Relaxed point defects in Zn4CuLiAl2O8 (Pm)

Each is one defect in a periodic cell, named by the atoms that it adds and removes. Nearby atoms may have rearranged, and its site needn't be the most stable one. Unless it was free, the lattice is the bulk crystal's, which may come from another functional.

Zn in place of one O atom (Al8Cu4Li4O31Zn17, charge -4), loosely relaxed in r2SCAN:
64
Lattice="5.4184 -6.4457 5.0949 5.4184 6.4457 5.0949 -5.4248 -6.4457 5.1394" pbc="T T T"
O 1.696 1.696 1.818
O 1.718 -1.709 1.931
Li 0.842 0.037 2.518
O -1.816 -5.14 4.181
O 1.217 -3.188 4.267
O 3.732 -4.809 4.415
O 3.685 -1.412 4.399
O 0.707 0.049 4.513
Zn 4.089 2.01 4.645
Zn 1.821 -4.907 4.939
Cu -0.95 -3.472 4.906
Zn -3.578 -4.902 4.988
Zn 1.819 -1.49 4.993
Al 4.487 -6.211 5.132
Al 4.722 -0.175 5.136
Zn 1.837 1.645 5.123
Cu 4.597 -3.077 5.172
Cu 4.751 4.02 5.326
O -0.965 -6.408 6.707
O -0.621 -3.163 6.827
O 4.418 -6.343 6.898
O 1.739 -4.799 6.884
O 1.766 -1.696 6.927
O 4.627 -0.296 6.911
O 7.126 1.748 7.045
O 1.681 -8.219 7.054
O 7.254 -1.881 7.133
Zn 3.604 1.57 7.133
O 4.636 -3.338 7.161
O 1.498 1.671 7.173
Al 1.031 -3.252 7.423
O 4.614 3.286 7.53
Zn 3.558 -7.983 7.646
Zn -1.8 -7.944 7.57
Li 0.834 -6.453 7.612
Zn -1.763 -4.787 7.577
Al 6.346 -3.317 7.636
Li 6.402 -0.09 7.604
Al 6.357 3.241 7.627
Al 0.874 -9.675 7.678
Zn 3.59 -1.73 7.693
Li 0.826 -0.054 7.651
Zn 3.477 -4.811 7.851
O 1.782 -3.28 8.995
O 1.071 -9.689 9.422
O 6.222 -3.243 9.394
O 6.174 -0.032 9.531
O 3.731 -7.929 9.614
O 0.921 -6.741 9.581
O 3.627 -1.442 9.637
O 8.844 -1.006 9.614
O 3.527 -5.166 9.748
O 0.705 -0.026 9.669
Al 4.503 0.009 10.045
Zn 1.708 -1.714 10.145
Zn 1.117 -4.714 10.179
Cu 4.268 -3.385 10.199
Zn 7.121 -1.699 10.164
Zn 1.942 -8.178 10.324
Al 4.495 -6.504 10.284
O 4.422 -6.55 12.049
O 4.599 -3.152 12.3
Zn 3.615 -4.847 12.636
Zn 3.746 -8.285 12.973

Zn in place of one O atom (Al8Cu4Li4O31Zn17, charge -1, atomic moments summing to 0.6 μB), loosely relaxed in r2SCAN:
64
Lattice="5.4184 -6.4457 5.0949 5.4184 6.4457 5.0949 -5.4248 -6.4457 5.1394" pbc="T T T"
O 1.773 -1.712 1.861
O 1.566 1.634 1.954
Li 0.869 -0.106 2.562
O 1.476 -3.211 4.088
O -1.915 -5.19 4.338
Cu -0.84 -3.284 4.403
O 3.631 -5.107 4.493
O 3.706 -1.404 4.489
O 0.783 -0.078 4.576
O 3.616 1.398 4.636
Cu 4.325 -3.289 5.023
Al -0.903 -6.372 5.144
Zn -3.673 -4.863 5.112
Al 4.564 -0.007 5.103
Zn 1.7 1.585 5.104
Zn 1.732 -4.78 5.172
Zn 1.825 -1.662 5.165
Zn -0.791 -3.313 6.601
O 4.539 -6.487 6.877
O -0.996 -6.417 6.917
O 4.584 0.011 6.858
O 7.067 -1.692 7.035
O 7.196 1.698 6.955
O 1.68 -8.208 7.08
O 4.706 -3.212 7.106
O 1.682 1.741 7.061
O 1.956 -4.755 7.164
O 1.98 -1.655 7.154
O 4.707 3.202 7.319
Zn 3.592 -8.072 7.498
Zn 3.594 1.572 7.475
Al 6.466 3.215 7.499
Li 0.894 -6.422 7.646
Al 6.39 -3.233 7.61
Zn -1.79 -8.089 7.669
Zn 3.835 -4.869 7.677
Al 1.291 -3.194 7.677
Zn 3.849 -1.564 7.708
Li 0.891 -0.03 7.651
Li 6.326 0.066 7.65
Zn -2.029 -4.966 7.769
Cu -0.915 -3.256 9.023
O 1.009 -9.682 9.423
O 1.183 -3.225 9.447
O 6.468 -3.234 9.368
O 3.578 -7.824 9.488
O 0.77 -6.447 9.596
O 0.722 -0.022 9.599
O 3.759 -5.088 9.654
O 3.758 -1.427 9.684
O 6.181 0.038 9.662
O 9.023 -1.459 9.754
Cu 4.25 -3.259 10.066
Zn 1.767 -8.063 10.192
Al 4.535 -6.559 10.236
Zn 1.846 -4.918 10.153
Zn 7.111 -1.605 10.211
Zn 1.832 -1.524 10.158
Al 9.941 -0.034 10.215
O 4.424 -6.522 12.005
O 4.634 -3.251 12.26
Zn 3.624 -4.853 12.77
Al 6.318 -3.239 12.763
Zn 3.464 -7.991 12.885

Zn in place of one O atom (Al8Cu4Li4O31Zn17, charge -3, atomic moments summing to 0.6 μB), loosely relaxed in r2SCAN:
64
Lattice="5.4184 -6.4457 5.0949 5.4184 6.4457 5.0949 -5.4248 -6.4457 5.1394" pbc="T T T"
O 1.696 1.71 1.791
O 1.718 -1.71 1.939
Al 0.933 -3.205 2.543
Li 0.844 0.035 2.496
O -1.783 -5.134 4.197
O 1.163 -3.198 4.282
O 3.71 -4.91 4.401
O 3.674 -1.472 4.405
O 0.674 0.015 4.476
Zn 4.029 1.971 4.619
Zn -3.576 -4.874 4.963
Zn 1.822 -4.881 4.974
Cu -0.981 -3.473 4.968
Zn 1.797 -1.505 4.988
Al 4.511 -6.29 5.108
Zn 1.803 1.546 5.107
Cu 4.578 -3.155 5.18
Al 4.633 -0.224 5.197
Cu 4.833 3.868 5.373
O -0.95 -6.387 6.729
O 4.413 -6.375 6.872
O 1.729 -4.768 6.914
O -0.627 -3.109 6.882
O 1.77 -1.676 6.921
O 1.692 -8.196 7.043
O 4.61 -0.298 6.959
O 7.223 -1.849 7.115
O 1.545 1.696 7.143
O 7.116 1.746 7.057
O 4.644 -3.337 7.167
Zn 3.615 1.552 7.176
Zn -1.782 -4.757 7.537
Al 1.036 -3.217 7.452
O 4.607 3.309 7.466
Zn -1.787 -7.939 7.566
Li 0.825 -6.424 7.625
Al 6.355 -3.312 7.631
Li 6.393 -0.071 7.615
Li 0.848 -0.036 7.637
Zn 3.549 -7.973 7.677
Zn 3.573 -1.757 7.727
Zn 3.494 -4.833 7.81
O 1.765 -3.21 9.032
O 1.056 -9.664 9.396
O 6.306 -3.273 9.396
O 3.679 -7.931 9.642
O 0.831 -6.636 9.621
O 8.995 -1.217 9.618
O 0.738 -0.029 9.648
O 6.23 -0.038 9.551
O 3.523 -5.153 9.712
O 3.693 -1.443 9.664
Al 4.552 0.019 10.065
Zn 1.101 -4.653 10.215
Cu 4.266 -3.378 10.152
Zn 1.776 -1.656 10.172
Zn 7.159 -1.698 10.158
Zn 1.862 -8.124 10.295
Al 4.471 -6.495 10.262
O 4.435 -6.498 12.028
O 4.606 -3.149 12.279
Zn 3.603 -4.815 12.626
Al 6.3 -3.213 12.741
Zn 3.709 -8.18 12.851

Zn in place of one Cu atom (Al8Cu3Li4O32Zn17, charge +1), loosely relaxed in r2SCAN:
64
Lattice="5.4184 -6.4457 5.0949 5.4184 6.4457 5.0949 -5.4248 -6.4457 5.1394" pbc="T T T"
O 1.78 1.753 1.934
O 1.765 -1.754 1.962
Li 0.918 0 2.522
O 0.981 -3.223 4.318
O 3.691 -5.056 4.461
O -1.712 -4.943 4.53
O 3.691 -1.391 4.461
O 0.78 -0.022 4.524
O 3.661 1.395 4.496
Cu 4.209 -3.223 4.882
Cu 4.19 3.222 4.907
Zn -0.884 -3.223 5.021
Al -0.875 -6.417 5.115
Al 4.563 -6.449 5.103
Zn 1.833 -4.863 5.094
Zn -3.665 -4.847 5.104
Zn 1.832 -1.583 5.094
Al 4.562 0.003 5.103
Zn 1.744 1.615 5.081
O -0.939 -6.422 6.878
O 4.489 -6.441 6.867
O 4.489 -0.004 6.867
O -0.725 -3.223 7.014
O 7.198 -1.752 7.03
O 1.75 -8.182 7.056
O 1.764 -4.696 7.06
O 4.688 -3.222 7.068
O 1.763 -1.749 7.06
O 1.751 1.738 7.056
O 7.183 1.755 7.056
O 4.663 3.223 7.184
Zn -1.75 -8.067 7.601
Zn 3.632 -8.048 7.579
Li 0.908 -6.439 7.637
Zn 3.664 -4.811 7.609
Al 0.964 -3.223 7.634
Al 6.373 -3.223 7.595
Zn 3.664 -1.634 7.609
Li 0.908 -0.006 7.637
Li 6.338 0.001 7.616
Zn 3.632 1.603 7.581
Al 6.369 3.223 7.613
Zn -1.779 -4.834 7.664
O 1.077 -9.669 9.388
O 0.982 -3.224 9.393
O 6.429 -3.223 9.36
O 3.705 -7.95 9.624
O 0.79 -6.434 9.646
O 3.653 -5.084 9.596
O 3.654 -1.363 9.596
O 9.079 -1.396 9.592
O 0.791 -0.013 9.646
O 6.199 0.022 9.619
Cu 4.189 -3.224 10
Zn 1.754 -8.045 10.199
Al 4.542 -6.476 10.21
Zn 1.768 -4.817 10.213
Zn 1.769 -1.63 10.213
Zn 7.163 -1.615 10.176
O 4.48 -6.47 11.973
O 4.69 -3.223 12.196
Zn 3.668 -4.824 12.696
Al 6.376 -3.222 12.723
Zn 3.64 -8.057 12.759

Zn in place of one Al atom (Al7Cu4Li4O32Zn17, charge -1), relaxed in r2SCAN:
64
Lattice="5.4184 -6.4457 5.0949 5.4184 6.4457 5.0949 -5.4248 -6.4457 5.1394" pbc="T T T"
O 1.77 -1.757 1.939
O 1.837 1.568 1.918
Li 0.927 -0.01 2.523
O 1.043 -3.225 4.276
O -1.731 -5.054 4.493
O 3.66 -5.072 4.455
O 3.66 -1.379 4.456
O 0.795 -0.014 4.527
O 3.682 1.392 4.489
Cu -1.202 -3.226 4.943
Cu 4.22 -3.225 4.91
Cu 4.204 3.22 4.892
Al 4.559 -6.442 5.096
Zn -3.638 -4.831 5.128
Zn 1.787 -4.831 5.094
Zn 1.788 -1.62 5.095
Al 4.558 -0.008 5.096
Zn 1.778 1.611 5.078
O -0.889 -6.463 6.88
O 4.489 -6.451 6.858
O 4.489 0.002 6.858
O 4.519 -3.224 6.984
O 7.255 -1.571 7.013
O 7.189 1.754 7.033
O 1.777 -8.185 7.079
O 1.74 -4.713 7.066
O -0.728 -3.225 7.121
O 1.741 -1.736 7.067
O 1.778 1.736 7.077
O 4.698 3.221 7.094
Zn -1.757 -8.068 7.614
Zn 3.665 -8.073 7.606
Li 0.926 -6.454 7.641
Zn -1.754 -4.835 7.625
Zn 3.657 -4.822 7.614
Al 0.957 -3.224 7.633
Zn 6.368 -3.225 7.597
Zn 3.658 -1.627 7.613
Li 0.925 0.006 7.641
Li 6.346 0.008 7.618
Zn 3.665 1.624 7.607
Al 6.383 3.221 7.61
O 1.055 -9.671 9.388
O 1.038 -3.224 9.394
O 3.688 -7.843 9.588
O 0.779 -6.447 9.627
O 3.655 -5.071 9.601
O 6.368 -3.225 9.556
O 3.656 -1.381 9.601
O 9.101 -1.397 9.585
O 0.779 -0.004 9.626
O 6.214 0.009 9.622
Cu 4.258 -3.226 9.998
Zn 1.78 -8.066 10.223
Al 4.562 -6.45 10.215
Zn 1.769 -4.842 10.2
Zn 1.77 -1.607 10.201
Zn 7.197 -1.616 10.173
Al 4.562 -0.001 10.215
O 4.529 -6.433 11.975
O 4.69 -3.225 12.231
Zn 3.663 -8.061 12.72
Zn 3.661 -4.828 12.708
Al 6.385 -3.225 12.72

Al in place of one O atom (Al9Cu4Li4O31Zn16, charge +1), loosely relaxed in r2SCAN:
64
Lattice="5.4184 -6.4457 5.0949 5.4184 6.4457 5.0949 -5.4248 -6.4457 5.1394" pbc="T T T"
Li 0.671 0.155 1.363
O 1.613 -1.446 2.147
O 1.804 1.416 2.256
Al 0.949 -3.102 2.573
Al 1.757 -0.082 3.311
O 1.049 -3.186 4.331
O 3.16 -0.324 4.294
O 3.578 -5.173 4.371
O -1.658 -4.996 4.593
O 0.669 0.222 4.584
Zn -3.542 -4.938 4.745
Cu 4.329 2.803 4.931
Cu 4.576 -3.077 4.978
Cu -0.839 -2.941 4.969
Zn 1.79 -4.865 5.093
Al -0.858 -6.443 5.236
Zn 2.511 -2.169 5.239
Al 4.535 0.365 5.187
Zn 2.088 1.828 5.257
O 4.313 -6.488 6.724
O 4.555 0.008 6.915
O -0.94 -6.497 7.006
O 7.184 1.914 7.028
O 1.749 -8.219 7.076
O 1.73 -4.705 7.08
O 4.795 -3.385 7.085
O -0.687 -3.214 7.055
O 7.201 -1.94 7.051
O 1.875 -1.784 7.101
O 4.708 3.28 7.057
O 1.847 1.692 7.214
Li 0.925 -0.076 7.417
Zn 3.623 -8.072 7.64
Zn 3.618 -4.869 7.587
Al 0.977 -3.206 7.643
Zn 3.817 -1.689 7.604
Li 0.953 -6.453 7.667
Al 6.436 -3.396 7.714
Li 6.374 -0.005 7.679
Zn 3.802 1.647 7.705
Zn -1.516 -4.778 7.858
Zn -1.348 -8.2 8.092
O 1.053 -9.726 9.415
O 0.917 -3.18 9.429
O 6.424 -3.265 9.461
O 9.069 -1.648 9.538
O 3.531 -7.775 9.598
O 3.564 -5.014 9.576
O 3.675 -1.352 9.609
O 0.713 -6.415 9.668
O 6.193 -0.021 9.667
O 0.721 -0.057 9.758
Cu 4.205 -3.217 10.013
Al 9.791 -0.143 10.043
Al 4.447 -6.395 10.226
Zn 1.731 -4.799 10.221
Zn 1.85 -1.663 10.162
Zn 7.177 -1.627 10.188
Zn 1.661 -8.042 10.256
O 4.42 -6.448 11.988
O 4.761 -3.27 12.087
Zn 3.648 -8.111 12.684
Zn 3.65 -4.756 12.716
Al 6.401 -3.26 12.721

Al in place of one O atom (Al9Cu4Li4O31Zn16, charge +3), loosely relaxed in r2SCAN:
64
Lattice="5.4184 -6.4457 5.0949 5.4184 6.4457 5.0949 -5.4248 -6.4457 5.1394" pbc="T T T"
O 1.728 -1.797 1.926
O 1.711 1.769 1.923
Li 0.957 -0.052 2.467
O 1.131 -3.351 4.234
O 3.579 1.389 4.443
O 3.829 -4.948 4.492
O 3.529 -1.437 4.517
O 0.643 0.051 4.476
O -1.42 -4.967 4.62
Cu 4.875 -2.773 4.674
Cu 4.146 3.23 4.783
Zn 1.596 -1.528 4.982
Al 4.579 -6.409 5.109
Zn -3.559 -4.911 5.119
Al 0.472 -4.728 5.074
Al 4.455 -0.003 5.083
Zn 1.7 1.628 5.071
Zn 2.978 -3.836 5.752
Cu -1.283 -3.026 5.847
O 1.37 -4.613 6.653
O -1.064 -6.476 6.885
O 4.481 -6.476 6.883
O 1.702 -1.86 6.927
O 4.424 -0.026 6.854
O 7.122 -1.714 7.008
O 7.133 1.693 6.995
O 1.754 -8.199 7.069
O 4.548 -3.288 7.094
O 1.777 1.701 7.05
O 4.651 3.203 7.092
Al 0.698 -3.187 7.54
Al 6.32 -3.187 7.547
Al 6.348 3.172 7.54
Zn -1.831 -8.108 7.635
Li 0.82 -6.515 7.603
Zn -1.789 -4.717 7.615
Zn 3.549 -1.593 7.608
Li 6.279 -0.012 7.578
Zn 3.658 1.621 7.603
Zn 3.65 -8.109 7.662
Li 0.876 0.02 7.664
Zn 4.074 -4.976 7.946
O 0.899 -3.296 9.268
O 6.438 -3.15 9.312
O 1.231 -9.731 9.369
O 0.672 -6.454 9.57
O 3.511 -1.576 9.553
O 9.064 -1.351 9.618
O 3.68 -7.973 9.694
O 3.556 -5.089 9.739
O 0.828 -0.027 9.667
O 6.048 0.017 9.674
Zn 1.749 -7.964 10.175
Zn 1.651 -4.856 10.174
Zn 1.646 -1.736 10.181
Zn 7.185 -1.532 10.214
Al 4.362 -0.257 10.237
Al 4.46 -6.498 10.325
Cu 4.715 -3.339 10.277
O 4.455 -6.487 12.079
O 4.663 -3.258 12.299
Al 6.404 -3.26 12.692
Zn 3.581 -8.095 12.819
Zn 3.567 -4.866 12.778

Al in place of one O atom (Al9Cu4Li4O31Zn16, charge -1), loosely relaxed in r2SCAN:
64
Lattice="5.4184 -6.4457 5.0949 5.4184 6.4457 5.0949 -5.4248 -6.4457 5.1394" pbc="T T T"
O 1.876 -1.864 1.827
Li 0.568 -0.472 1.901
O 1.84 1.636 2.313
O 0.315 -0.41 3.803
Al 1.713 0.588 3.849
O 3.13 -0.429 4.125
O 3.687 -5.234 4.247
O 1.005 -3.277 4.197
O -1.734 -5.01 4.617
Cu -0.85 -3.032 4.865
Cu 4.308 2.809 4.9
Zn 1.948 -4.785 5.049
Al -0.826 -6.438 5.139
Cu 4.455 -3.12 5.063
Zn 2.421 -2.141 5.112
Al 4.438 0.402 5.073
Zn -3.573 -4.882 5.235
Zn 1.8 2.024 5.558
O 4.164 -6.541 6.683
O 4.482 0.087 6.828
O -0.911 -6.444 6.9
O 1.762 -4.68 7.036
O -0.649 -3.161 6.975
O 1.812 -1.683 7.011
O 7.186 1.691 6.956
O 4.715 3.242 6.971
O 7.212 -1.768 7.127
O 1.733 -8.196 7.202
O 4.808 -3.35 7.247
Zn 3.768 -1.649 7.486
Li 0.993 0.023 7.548
O 1.799 1.847 7.479
Al 6.415 3.182 7.531
Li 0.91 -6.438 7.643
Zn 3.649 -4.879 7.574
Al 1.018 -3.158 7.563
Zn 3.644 -8.142 7.728
Li 6.347 0.01 7.666
Zn -1.705 -8.103 7.757
Al 6.454 -3.2 7.825
Zn 3.738 1.661 7.756
Al 0.898 -9.6 7.894
Zn -1.388 -4.743 7.864
O 1.099 -3.175 9.319
O 6.422 -2.872 9.548
O 9.158 -1.621 9.513
O 3.795 -1.38 9.484
O 0.634 -6.456 9.604
O 3.553 -5.101 9.572
O 0.955 -9.715 9.664
O 3.395 -7.894 9.685
O 6.256 0.097 9.657
O 0.821 -0.056 9.901
Al 4.466 -6.543 10.079
Zn 1.665 -4.847 10.122
Cu 4.671 -3.581 10.053
Zn 1.999 -1.668 10.105
Al 9.919 -0.133 10.057
Zn 1.555 -7.983 10.349
Zn 7.331 -1.391 10.336
O 4.587 -6.481 11.848
O 4.729 -3.223 12.228
Zn 3.684 -4.851 12.576
Zn 3.709 -8.068 12.659

Al in place of one O atom (Al9Cu4Li4O31Zn16, charge -3), loosely relaxed in r2SCAN:
64
Lattice="5.4184 -6.4457 5.0949 5.4184 6.4457 5.0949 -5.4248 -6.4457 5.1394" pbc="T T T"
O 1.691 -1.743 1.846
O 1.6 1.64 1.983
Li 0.915 -0.076 2.545
O 1.714 -3.246 4.032
O -1.958 -5.415 4.446
O 3.526 -5.241 4.506
O 0.75 -0.038 4.535
Cu -1.253 -2.497 4.553
O 3.573 1.358 4.56
O 3.65 -1.455 4.665
Cu 4.277 -3.468 5.136
Al 4.496 -0.002 5.15
Zn 1.742 1.577 5.133
Al -0.91 -6.582 5.236
Zn -3.663 -4.893 5.164
Zn 1.649 -1.718 5.216
Zn 1.586 -4.773 5.282
Al -0.645 -3.787 6.224
O 4.641 -6.39 6.848
O 4.551 0.069 6.903
O 7.085 1.706 6.896
O -1.009 -6.788 6.994
O 7.123 -1.655 6.99
O 1.648 -8.25 7.061
O 4.777 -3.139 7.104
O 1.734 1.732 7.097
Zn 3.588 -7.999 7.246
O 1.964 -1.65 7.184
O 2.055 -4.785 7.301
Al 1.242 -3.216 7.648
Al 6.473 -3.198 7.564
Li 0.848 -0.035 7.623
Li 6.331 0.028 7.628
Al 6.406 3.201 7.557
O 4.648 3.265 7.602
Li 0.885 -6.484 7.693
Zn -1.876 -5.061 7.722
Zn 3.921 -4.81 7.688
Zn 3.826 -1.547 7.713
Zn 3.623 1.591 7.703
Zn -1.933 -8.245 7.879
Cu -0.967 -3.015 8.808
O 3.335 -7.239 9.165
O 6.562 -3.231 9.32
O 1.024 -9.695 9.449
O 1.111 -3.206 9.422
O 0.691 -6.418 9.631
O 0.722 -0.035 9.559
O 6.158 -0.043 9.649
O 3.796 -4.734 9.666
O 3.762 -1.605 9.668
Zn 1.742 -8.012 10.135
Al 4.484 -6.278 10.124
Zn 1.847 -4.881 10.063
Zn 1.851 -1.558 10.136
O 9.145 -1.646 10.07
Zn 7.203 -1.593 10.151
Al 9.958 -0.092 10.197
Cu 4.879 -3.184 10.444
O 4.41 -6.342 11.883
Zn 3.758 -8.212 12.082
O 4.593 -3.346 12.415
Zn 3.465 -4.914 12.816
Al 6.314 -3.269 12.789

Al in place of one O atom (Al9Cu4Li4O31Zn16, charge -2, atomic moments summing to 0.6 μB), loosely relaxed in r2SCAN:
64
Lattice="5.4184 -6.4457 5.0949 5.4184 6.4457 5.0949 -5.4248 -6.4457 5.1394" pbc="T T T"
O 1.708 -1.751 1.845
O 1.704 1.674 1.987
O -0.77 -3.16 2.536
Li 0.951 -0.04 2.549
O 1.698 -3.244 4.059
O 3.563 -5.207 4.487
Cu -1.186 -2.321 4.516
O 0.742 0.01 4.544
O 3.607 1.413 4.613
O -1.733 -5.223 4.675
O 3.642 -1.421 4.655
Cu 4.32 -3.436 5.129
Zn 1.665 -1.665 5.147
Zn -3.669 -4.904 5.172
Zn 1.661 -4.829 5.245
Al 4.49 0.014 5.191
Zn 1.761 1.593 5.169
Al -0.768 -4.012 5.833
O 4.679 -6.33 6.854
O 7.074 1.702 6.915
O -0.997 -6.709 6.992
O 7.149 -1.682 6.984
O 4.477 0.042 6.956
O 1.665 -8.267 7.064
O 4.768 -3.162 7.115
O 1.811 -1.791 7.107
O 1.758 1.705 7.147
Zn 3.607 -7.951 7.23
O 2.001 -4.845 7.271
Al 1.051 -3.358 7.569
Al 6.469 -3.199 7.574
Zn 3.69 -1.624 7.634
Li 0.819 -0.083 7.608
Li 6.325 -0.012 7.618
Al 6.412 3.203 7.574
Li 0.917 -6.515 7.718
Zn 3.86 -4.805 7.722
Zn -1.793 -4.972 7.786
Zn 3.643 1.61 7.763
Zn -1.909 -8.21 7.864
Cu -1.026 -3.003 8.927
O 3.319 -7.145 9.145
O 6.547 -3.243 9.335
O 1.035 -3.257 9.361
O 1.064 -9.703 9.46
O 3.667 -1.562 9.601
O 6.177 -0.091 9.63
O 0.771 -0.024 9.56
O 0.677 -6.428 9.665
O 3.768 -4.679 9.707
Zn 1.764 -8.003 10.141
Al 4.474 -6.223 10.147
Zn 1.819 -4.883 10.082
Zn 1.776 -1.64 10.126
O 9.176 -1.595 10.121
Zn 7.238 -1.62 10.156
Al 9.996 -0.042 10.205
Al 4.556 -0.248 10.325
Cu 4.858 -3.125 10.442
O 4.406 -6.403 11.897
Zn 3.798 -8.355 12.041
O 4.604 -3.327 12.417
Zn 3.479 -4.93 12.786
Al 6.33 -3.278 12.802

Al in place of one Li atom (Al9Cu4Li3O32Zn16, charge +2), loosely relaxed in r2SCAN:
64
Lattice="5.4184 -6.4457 5.0949 5.4184 6.4457 5.0949 -5.4248 -6.4457 5.1394" pbc="T T T"
O 1.672 -1.553 2.022
O 1.67 1.549 2.022
Al 0.892 -0.003 2.526
O 1.02 -3.197 4.275
O 0.765 -0.002 4.329
O -1.742 -5.053 4.496
O 3.677 -5.058 4.51
O 3.66 -1.379 4.467
O 3.66 1.375 4.465
Cu -1.218 -3.225 4.927
Cu 4.21 -3.211 4.885
Cu 4.215 3.208 4.886
Zn -3.614 -4.817 5.034
Zn 1.762 -4.83 5.065
Zn 1.823 -1.666 5.131
Al 4.568 -0.002 5.102
Zn 1.826 1.668 5.132
O -0.947 -6.447 6.871
O 4.657 -6.447 6.917
O 4.508 -0.001 6.862
O 1.756 -8.193 7.047
O 1.756 -4.702 7.048
O 7.225 -1.828 7.029
O 7.225 1.826 7.03
O -0.738 -3.225 7.095
O 4.699 -3.25 7.063
O 1.768 -1.735 7.074
O 1.768 1.734 7.073
O 4.699 3.246 7.062
Zn -1.691 -8.073 7.639
Zn 3.602 -8.136 7.624
Li 0.919 -6.446 7.637
Zn -1.692 -4.821 7.639
Zn 3.603 -4.761 7.624
Al 0.949 -3.222 7.624
Al 6.365 -3.25 7.616
Zn 3.689 -1.628 7.595
Li 6.365 -0.001 7.6
Zn 3.689 1.625 7.596
Al 6.365 3.248 7.618
Li 0.937 -0.001 7.668
O 1.014 -9.673 9.393
O 6.439 -3.252 9.368
O 1.013 -3.222 9.393
O 3.671 -7.84 9.581
O 0.795 -6.447 9.647
O 3.672 -5.055 9.582
O 3.678 -1.396 9.59
O 9.095 -1.393 9.604
O 6.215 -0.001 9.601
O 0.806 -0.002 9.696
Cu 4.195 -3.223 10.02
Zn 1.805 -1.632 10.127
Zn 1.77 -8.064 10.2
Al 4.534 -6.448 10.204
Zn 1.77 -4.831 10.202
Zn 7.181 -1.619 10.159
Al 4.567 -0.001 10.201
Al 9.982 -0.002 10.185
O 4.534 -6.447 11.961
O 4.68 -3.224 12.19
Zn 3.678 -8.064 12.737
Zn 3.678 -4.83 12.738
Al 6.367 -3.226 12.72

Al in place of one Cu atom (Al9Cu3Li4O32Zn16, charge +2), loosely relaxed in r2SCAN:
64
Lattice="5.4184 -6.4457 5.0949 5.4184 6.4457 5.0949 -5.4248 -6.4457 5.1394" pbc="T T T"
O 1.788 1.763 1.939
O 1.759 -1.765 1.983
Li 0.923 -0.004 2.523
O 0.833 -3.224 4.371
O 3.7 -5.056 4.457
O 3.7 -1.391 4.457
O 0.779 -0.032 4.52
O 3.664 1.393 4.502
O -1.616 -4.791 4.597
Cu 4.161 3.222 4.819
Cu 4.174 -3.223 4.871
Al -0.843 -3.222 5.012
Al -0.869 -6.389 5.124
Al 4.572 -6.447 5.11
Zn 1.856 -4.885 5.096
Zn -3.689 -4.837 5.118
Zn 1.856 -1.562 5.096
Al 4.572 0 5.11
Zn 1.729 1.611 5.085
O -0.695 -3.223 6.814
O -0.938 -6.407 6.882
O 4.491 -6.442 6.875
O 4.49 -0.003 6.876
O 1.769 -4.697 7.05
O 7.207 -1.762 7.034
O 1.75 -8.177 7.064
O 4.686 -3.222 7.065
O 1.768 -1.747 7.051
O 1.75 1.733 7.063
O 7.178 1.766 7.077
O 4.648 3.223 7.204
Zn 3.628 -8.048 7.54
Zn 3.628 1.603 7.541
Zn -1.745 -8.066 7.59
Li 0.913 -6.436 7.645
Zn 3.668 -4.809 7.619
Al 0.969 -3.223 7.602
Al 6.365 -3.222 7.609
Zn 3.667 -1.636 7.619
Li 0.913 -0.009 7.645
Li 6.341 0.004 7.617
Al 6.351 3.223 7.626
Zn -1.788 -4.844 7.675
O 1.089 -9.669 9.384
O 0.948 -3.223 9.363
O 6.409 -3.223 9.375
O 3.639 -5.127 9.6
O 9.083 -1.395 9.597
O 3.64 -1.321 9.601
O 6.197 0.031 9.614
O 3.801 -8.1 9.692
O 0.807 -6.437 9.662
O 0.807 -0.009 9.661
Cu 4.18 -3.224 9.999
Zn 1.73 -8.055 10.213
Al 4.55 -6.503 10.218
Zn 1.763 -4.799 10.222
Zn 1.763 -1.647 10.222
Zn 7.148 -1.612 10.18
O 4.48 -6.484 11.977
O 4.689 -3.222 12.181
Zn 3.674 -4.825 12.684
Al 6.372 -3.222 12.718
Zn 3.631 -8.048 12.77

Al in place of one Zn atom (Al9Cu4Li4O32Zn15, charge +1), loosely relaxed in r2SCAN:
64
Lattice="5.4184 -6.4457 5.0949 5.4184 6.4457 5.0949 -5.4248 -6.4457 5.1394" pbc="T T T"
O 1.769 1.722 1.936
O 1.76 -1.733 1.956
Li 0.922 0.002 2.472
O 1.013 -3.197 4.289
O -1.765 -5.054 4.492
O 3.66 -5.058 4.493
O 3.665 -1.407 4.475
O 3.508 1.359 4.523
O 0.862 0.173 4.641
Cu -1.225 -3.218 4.924
Cu 4.209 -3.234 4.896
Cu 4.442 3.194 4.994
Al -0.872 -6.442 5.125
Zn -3.663 -4.837 5.106
Zn 1.758 -4.831 5.08
Zn 1.787 -1.618 5.097
Al 4.526 -0.005 5.101
Al 1.826 1.625 5.066
O 1.789 1.809 6.847
O 4.502 -6.451 6.859
O -0.934 -6.441 6.892
O 4.462 0.005 6.861
O 1.771 -8.17 7.038
O 7.182 -1.759 7.035
O 1.761 -4.695 7.056
O -0.746 -3.227 7.142
O 4.708 -3.223 7.143
O 1.756 -1.74 7.064
O 7.182 1.753 7.051
O 4.685 3.227 7.098
Zn -1.76 -8.076 7.617
Zn 3.656 -8.058 7.613
Li 0.919 -6.437 7.633
Zn -1.761 -4.82 7.607
Zn 3.656 -4.827 7.582
Al 0.951 -3.224 7.629
Al 6.402 -3.243 7.609
Zn 3.658 -1.632 7.61
Li 0.899 -0.035 7.645
Li 6.33 -0.004 7.608
Zn 3.674 1.63 7.619
Al 6.376 3.231 7.618
O 1.076 -9.684 9.332
O 6.639 -3.358 9.383
O 1.028 -3.228 9.398
O 3.711 -7.813 9.604
O 0.754 -6.44 9.648
O 3.667 -5.042 9.59
O 3.66 -1.391 9.606
O 9.09 -1.424 9.563
O 0.774 0 9.625
O 6.198 -0.016 9.615
Cu 4.086 -3.216 10.024
Zn 1.78 -8.067 10.188
Al 4.561 -6.408 10.239
Zn 1.766 -4.847 10.218
Zn 1.757 -1.603 10.21
Zn 7.218 -1.604 10.163
Al 9.96 -0.021 10.185
O 4.492 -6.432 11.994
O 4.686 -3.227 12.178
Zn 3.653 -8.061 12.724
Zn 3.65 -4.812 12.742
Al 6.376 -3.2 12.672
